Relaxed point defects in W2B (I4/mcm)

Each is one defect in a periodic cell, named by the atoms that it adds and removes. Nearby atoms may have rearranged, and its site needn't be the most stable one. Unless it was free, the lattice is the bulk crystal's, which may come from another functional.

Cu in place of one W atom (B32CuW63), relaxed in r2SCAN:
96
Lattice="-11.1218 0 0 5.5609 5.5609 9.5165 0 22.2435 19.033" pbc="T T T"
W -10.14 1.884 2.351
W -4.576 1.864 2.378
B -8.334 2.783 3.694
B -2.774 2.786 3.686
W 0.922 3.767 4.742
W -1.794 4.646 4.748
W -4.632 3.767 4.755
W -7.366 4.649 4.755
B -5.554 5.572 6.079
B 0.007 5.557 6.076
W -3.69 4.587 7.139
W 1.863 4.579 7.142
W -7.419 6.539 7.145
W -1.853 6.534 7.133
W -10.137 7.425 7.14
W -4.579 7.444 7.168
B -5.55 5.561 8.189
B 0.003 5.564 8.202
B -2.782 8.334 8.435
B -8.338 8.349 8.453
W -3.748 6.463 9.517
W 1.81 6.479 9.517
W -6.472 7.378 9.517
W -0.932 7.366 9.517
Cu -4.622 9.242 9.517
W 0.919 9.321 9.517
W -7.355 10.212 9.517
W -1.819 10.19 9.517
B -2.782 8.334 10.6
B 2.784 8.349 10.582
B -0.005 11.118 10.838
B -5.565 11.144 10.896
W -0.97 9.254 11.899
W 4.598 9.267 11.871
W -3.709 10.135 11.863
W 1.87 10.154 11.892
W -7.428 12.118 11.909
W -1.872 12.094 11.902
W -10.143 12.989 11.897
W -4.584 12.998 11.91
B -5.556 11.134 12.94
B 0 11.125 12.954
B -8.339 13.909 13.224
B -2.772 13.907 13.223
W -3.752 12.041 14.275
W 1.802 12.044 14.285
W -6.47 12.931 14.278
W -0.911 12.933 14.284
W -4.632 14.889 14.28
W 0.922 14.889 14.293
W -7.366 15.771 14.28
W -1.794 15.768 14.287
B -2.774 13.908 15.349
B 2.788 13.905 15.341
B -5.561 16.686 15.597
B 0.005 16.695 15.612
W -7.433 17.655 16.65
W -1.867 17.679 16.642
W -10.144 18.559 16.642
W -0.962 14.827 16.681
W 4.59 14.815 16.652
W -3.691 15.715 16.66
W 1.852 15.696 16.689
W -4.582 18.55 16.654
B -5.566 16.679 17.713
B -0.004 16.705 17.656
B -8.359 19.445 17.992
B -2.773 19.463 17.991
W -3.758 17.588 19.034
W 1.779 17.565 19.034
W -6.484 18.477 19.034
W -0.898 18.458 19.034
W -4.651 20.437 19.034
W 0.912 20.442 19.034
W -7.369 21.316 19.034
W -1.798 21.344 19.034
B 2.763 19.445 20.076
B -2.773 19.463 20.077
B -5.558 22.247 20.349
B 0.01 22.244 20.362
W -0.976 20.39 21.415
W 4.585 20.374 21.414
W -3.698 21.261 21.41
W 1.871 21.269 21.412
W -7.413 23.217 21.418
W -1.858 23.221 21.407
B -5.554 22.24 22.476
B 0.007 22.255 22.473
W -3.752 23.163 23.793
W 1.802 23.166 23.783
W -6.47 24.053 23.79
W -0.911 24.055 23.784
B -2.772 25.028 24.845
B 2.783 25.031 24.844
W -0.976 25.935 26.17
W 4.585 25.95 26.169

Cu in place of one B atom (B31CuW64), relaxed in r2SCAN:
96
Lattice="-11.1218 0 0 5.5609 5.5609 9.5165 0 22.2435 19.033" pbc="T T T"
W -4.645 1.818 2.384
W -10.143 1.899 2.415
B -8.311 2.793 3.499
B -2.789 2.809 3.499
W -4.588 3.699 4.762
W 0.969 3.709 4.763
W -7.422 4.592 4.762
W -1.853 4.594 4.765
B -5.558 5.562 5.837
B 0.003 5.562 5.846
W -3.752 4.639 7.135
W 1.809 4.644 7.132
W -7.364 6.485 7.134
W -1.804 6.481 7.132
W -4.635 7.369 7.134
W 0.922 7.372 7.138
B -8.353 8.346 8.196
B -2.775 8.358 8.197
B -5.558 5.562 8.441
B 0.003 5.563 8.435
W 1.863 6.537 9.517
W -3.635 6.576 9.488
W -0.958 7.426 9.511
W -6.571 7.486 9.487
W -4.584 9.263 9.517
W 0.971 9.271 9.517
W -7.422 10.163 9.511
W -1.85 10.155 9.517
B -5.558 11.123 10.601
B 0.003 11.123 10.589
B -2.755 8.355 10.803
B 2.771 8.366 10.803
W -6.491 9.316 11.901
W -0.912 9.328 11.898
W -3.741 10.21 11.901
W 1.797 10.209 11.898
W -7.375 12.036 11.901
W -1.792 12.037 11.898
W -4.626 12.93 11.9
W 0.917 12.918 11.898
B -8.366 13.893 13.016
B -2.767 13.876 13.014
B -5.558 11.123 13.191
B 0.003 11.123 13.217
W -3.702 12.092 14.281
W 1.866 12.094 14.279
W -6.524 12.977 14.279
W -0.968 12.987 14.279
W -4.6 14.843 14.277
W 0.971 14.828 14.281
W -7.399 15.726 14.277
W -1.851 15.718 14.279
B -5.558 16.684 15.409
B 0.003 16.684 15.362
B -2.779 13.909 15.567
B 2.788 13.905 15.567
W -0.916 14.878 16.649
W 0.921 18.49 16.649
W -6.482 14.866 16.655
W -3.74 15.76 16.656
W 1.812 15.764 16.654
W -7.376 17.608 16.656
W -1.807 17.604 16.654
W -4.635 18.502 16.655
B -2.781 19.45 17.713
B -8.324 19.462 17.713
B -5.558 16.684 17.937
B 0.003 16.684 17.951
W 1.867 17.645 19.027
W -3.706 17.653 19.033
W -6.527 18.536 19.033
W -0.972 18.545 19.034
W 1.016 20.322 19.005
W -4.598 20.381 19.027
W -1.921 21.231 19.004
W -7.419 21.27 19.033
B -5.558 22.245 20.118
Cu 0.002 22.245 20.19
B 2.796 19.441 20.321
B -2.801 19.452 20.32
W -0.974 20.347 21.447
W -6.471 20.428 21.417
W -3.751 21.312 21.417
W 1.9 21.269 21.448
W -7.365 23.178 21.417
W -1.895 23.221 21.447
B 0.002 22.245 22.562
B -5.558 22.245 22.707
W -3.705 23.211 23.796
W 1.843 23.203 23.793
W -6.527 24.101 23.798
W -0.956 24.086 23.793
B -2.776 25.02 25.084
B 2.778 25.024 25.083
W -6.481 26 26.167
W -0.917 25.996 26.171
